Relaxed structures: Pm-3m LaPb3(110) on Pnma Ca3AsN(100)

2 cells of LaPb3(110) on 1 of Ca3AsN(100), with [1-10] along [001]; the film is strained by −3.5% and −3.7% in the plane and +5.0% along its normal. The learned potential PET-MAD placed the film on the substrate, for up to three pairs of terminations. DFT then relaxed up to 6 Å on each side of the interface, with the rest of the substrate held and the rest of the film rigid, and the same atoms of each slab alone.

The strained slab of Pm-3m LaPb3(110) alone (8 La and 24 Pb atoms), relaxed in r2SCAN+rVV10:
32
Lattice="6.6993 0 0 0 9.4959 0 0 0 26.88" pbc="T T F"
Pb 2.334 4.746 6.598
Pb 2.334 9.494 6.598
Pb 4.062 2.373 7.503
Pb 4.062 7.121 7.503
La 0.568 2.37 8.287
La 0.568 7.117 8.287
Pb 2.384 4.742 9.794
Pb 2.384 9.49 9.794
Pb 5.602 4.743 9.921
Pb 5.602 9.491 9.921
Pb 0.542 2.368 11.701
La 3.871 2.368 11.666
Pb 0.542 7.116 11.701
La 3.871 7.116 11.666
Pb 2.233 4.742 13.436
Pb 5.583 4.742 13.436
Pb 2.233 9.49 13.436
Pb 5.583 9.49 13.436
La 0.536 2.37 15.229
Pb 3.896 2.366 15.186
La 0.536 7.118 15.229
Pb 3.896 7.114 15.186
Pb 2.261 4.744 16.977
Pb 2.261 9.492 16.977
Pb 5.741 4.745 17.111
Pb 5.741 9.493 17.111
La 3.889 2.373 18.62
La 3.889 7.121 18.62
Pb 0.595 2.368 19.225
Pb 0.595 7.116 19.225
Pb 5.54 4.745 20.309
Pb 5.54 9.493 20.309

The interface (14 As, 42 Ca, 8 La, 14 N and 24 Pb atoms), relaxed in r2SCAN+rVV10:
102
Lattice="6.6993 0 0 0 9.4959 0 0 0 50.4" pbc="T T F"
Ca 5.583 0.003 6.642
Ca 1.184 4.774 6.728
Ca 3.209 2.331 7.821
N 3.674 9.48 7.786
N 3.094 4.74 7.856
Ca 3.469 7.116 7.854
As 0.074 2.322 8.048
As 0.004 7.115 8.074
Ca 5.177 4.609 9.243
Ca 1.653 9.379 9.448
Ca 4.991 0.146 9.652
Ca 1.873 4.861 9.834
As 3.349 2.382 11.144
Ca 0.226 2.372 11.228
N 6.664 4.745 11.232
Ca 6.502 7.112 11.189
N 0.008 9.489 11.247
As 3.325 7.176 11.263
Ca 4.825 0.17 12.676
Ca 4.825 4.578 12.676
Ca 1.475 4.918 13.075
Ca 1.475 9.326 13.075
N 3.35 0 14.548
As 6.693 2.374 14.462
N 3.35 4.748 14.548
Ca 3.583 7.122 14.519
Ca 3.116 2.374 14.577
As 0.006 7.122 14.634
Ca 5.224 0.17 16.021
Ca 5.224 4.578 16.021
Ca 1.874 4.918 16.42
Ca 1.874 9.326 16.42
As 3.356 2.374 17.807
N 0 0 17.893
Ca 0.234 2.374 17.922
N 0 4.748 17.893
Ca 6.466 7.122 17.864
As 3.343 7.122 17.979
Ca 4.825 0.17 19.366
Ca 4.825 4.578 19.366
Ca 1.475 4.918 19.765
Ca 1.475 9.326 19.765
N 3.35 0 21.238
As 6.693 2.374 21.153
N 3.35 4.748 21.238
Ca 3.583 7.122 21.209
Ca 3.116 2.374 21.268
As 0.006 7.122 21.324
Ca 5.224 0.17 22.712
Ca 5.224 4.578 22.712
Ca 1.874 4.918 23.11
Ca 1.874 9.326 23.11
As 3.35 2.374 24.49
N 0.003 0.004 24.57
Ca 0.228 2.374 24.573
N 0.003 4.745 24.57
Ca 6.497 7.122 24.556
As 3.324 7.122 24.668
Ca 4.819 0.136 25.999
Ca 4.82 4.614 25.999
Ca 1.419 4.871 26.487
Ca 1.419 9.374 26.487
As 6.619 2.375 27.659
As 6.58 7.123 27.762
N 3.439 0.018 27.91
Ca 3.14 2.375 27.94
N 3.439 4.731 27.91
Ca 3.455 7.123 27.9
Ca 5.475 0.064 29.242
Ca 5.475 4.685 29.242
Pb 2.287 4.775 29.955
Pb 2.288 9.47 29.955
Pb 4 2.375 31.345
Pb 3.99 7.123 31.348
La 0.641 2.374 31.694
La 0.605 7.122 31.659
Pb 5.617 0.004 33.243
Pb 5.617 4.745 33.243
Pb 2.277 4.756 33.428
Pb 2.277 9.488 33.428
Pb 0.625 2.374 35.145
La 3.99 2.374 35.06
Pb 0.624 7.122 35.139
La 3.991 7.122 35.064
Pb 2.303 0.001 36.901
Pb 5.653 0.001 36.901
Pb 2.303 4.748 36.901
Pb 5.653 4.748 36.901
La 0.606 2.377 38.694
Pb 3.966 2.372 38.651
La 0.606 7.124 38.694
Pb 3.966 7.12 38.651
Pb 2.331 0.002 40.442
Pb 2.331 4.75 40.442
Pb 5.811 0.003 40.576
Pb 5.811 4.751 40.576
La 3.959 2.379 42.085
La 3.959 7.127 42.085
Pb 0.665 2.375 42.69
Pb 0.665 7.123 42.69
Pb 5.61 0.003 43.774
Pb 5.61 4.751 43.774

The interface (14 As, 42 Ca, 8 La, 14 N and 24 Pb atoms), relaxed in r2SCAN+rVV10:
102
Lattice="6.6993 0 0 0 9.4959 0 0 0 50.4" pbc="T T F"
Ca 1.332 4.791 6.748
Ca 1.332 9.459 6.746
Ca 3.407 2.374 7.94
N 3.221 4.778 7.903
Ca 3.675 7.122 7.859
N 3.221 9.465 7.902
As 0.198 2.375 8.043
As 0.127 7.126 8.118
Ca 5.29 0.105 9.253
Ca 5.29 4.642 9.254
Ca 1.936 4.881 9.864
Ca 1.935 9.361 9.862
Ca 0.187 2.374 11.229
As 3.398 2.375 11.161
N 6.686 4.754 11.239
Ca 6.471 7.122 11.23
N 6.686 9.49 11.239
As 3.365 7.123 11.354
Ca 4.825 0.17 12.688
Ca 4.825 4.578 12.688
Ca 1.475 4.918 13.087
Ca 1.475 9.326 13.087
As 6.693 2.374 14.475
Ca 3.583 7.122 14.531
N 3.35 0 14.56
Ca 3.116 2.374 14.59
N 3.35 4.748 14.56
As 0.006 7.122 14.646
Ca 5.224 0.17 16.034
Ca 5.224 4.578 16.034
Ca 1.874 4.918 16.433
Ca 1.874 9.326 16.433
As 3.356 2.374 17.82
N 0 0 17.906
Ca 0.234 2.374 17.935
N 0 4.748 17.906
Ca 6.466 7.122 17.876
As 3.343 7.122 17.991
Ca 4.825 0.17 19.379
Ca 4.825 4.578 19.379
Ca 1.475 4.918 19.778
Ca 1.475 9.326 19.778
As 6.693 2.374 21.165
Ca 3.583 7.122 21.221
N 3.35 0 21.251
Ca 3.116 2.374 21.28
N 3.35 4.748 21.251
As 0.006 7.122 21.336
Ca 5.224 0.17 22.724
Ca 5.224 4.578 22.724
Ca 1.874 4.918 23.123
Ca 1.874 9.326 23.123
As 3.339 2.374 24.409
As 3.369 7.122 24.547
N 6.687 0.011 24.634
Ca 0.222 2.374 24.588
N 6.687 4.737 24.634
Ca 6.542 7.122 24.571
Ca 4.633 0.106 25.859
Ca 4.633 4.642 25.858
Ca 1.218 4.814 26.705
Ca 1.219 9.43 26.704
N 3.327 0.014 27.716
N 3.327 4.733 27.716
Ca 3.246 7.122 27.733
Ca 3.062 2.374 27.831
As 6.57 2.374 27.968
As 6.538 7.122 28.002
Ca 4.951 0.024 29.198
Ca 4.951 4.723 29.198
La 0.615 7.121 30.946
La 0.594 2.373 30.988
Pb 3.872 2.373 31.223
Pb 3.892 7.121 31.208
Pb 5.599 4.756 32.725
Pb 5.599 9.485 32.725
Pb 2.301 4.753 32.776
Pb 2.301 9.488 32.776
Pb 0.611 2.373 34.619
Pb 0.611 7.12 34.615
La 3.969 2.372 34.669
La 3.969 7.12 34.674
Pb 2.295 4.746 36.455
Pb 5.645 4.746 36.455
Pb 2.295 9.494 36.455
Pb 5.645 9.494 36.455
La 0.621 2.372 38.28
Pb 3.97 2.372 38.28
La 0.621 7.12 38.28
Pb 3.97 7.12 38.28
Pb 2.279 0.001 40.081
Pb 5.681 0 40.086
Pb 2.279 4.749 40.081
Pb 5.681 4.748 40.086
La 3.972 2.375 41.702
La 3.972 7.123 41.702
Pb 0.63 2.372 42.128
Pb 0.63 7.12 42.128
Pb 2.258 0.002 43.686
Pb 5.705 0.004 43.681
Pb 2.258 4.75 43.686
Pb 5.705 4.751 43.681

The strained slab of Pm-3m LaPb3(110) alone (8 La and 24 Pb atoms), relaxed in r2SCAN+rVV10:
32
Lattice="6.6993 0 0 0 9.4959 0 0 0 25.92" pbc="T T F"
Pb 3.949 2.365 6.582
Pb 3.949 7.113 6.582
La 0.601 2.366 7.045
La 0.601 7.114 7.045
Pb 2.382 4.74 8.43
Pb 5.519 4.74 8.429
Pb 2.382 9.488 8.43
Pb 5.519 9.488 8.429
La 3.954 2.366 10.319
La 3.954 7.114 10.319
Pb 0.603 2.366 10.371
Pb 0.603 7.114 10.371
Pb 2.281 4.74 12.113
Pb 5.631 4.74 12.113
Pb 2.281 9.488 12.113
Pb 5.631 9.488 12.113
La 0.607 2.366 13.938
Pb 3.956 2.366 13.938
La 0.607 7.114 13.938
Pb 3.956 7.114 13.938
Pb 2.265 4.743 15.739
Pb 5.668 4.741 15.745
Pb 2.265 9.491 15.739
Pb 5.668 9.489 15.745
La 3.958 2.369 17.36
La 3.958 7.117 17.36
Pb 0.616 2.365 17.786
Pb 0.616 7.113 17.786
Pb 2.244 4.743 19.344
Pb 5.691 4.745 19.34
Pb 2.244 9.491 19.344
Pb 5.691 9.493 19.34
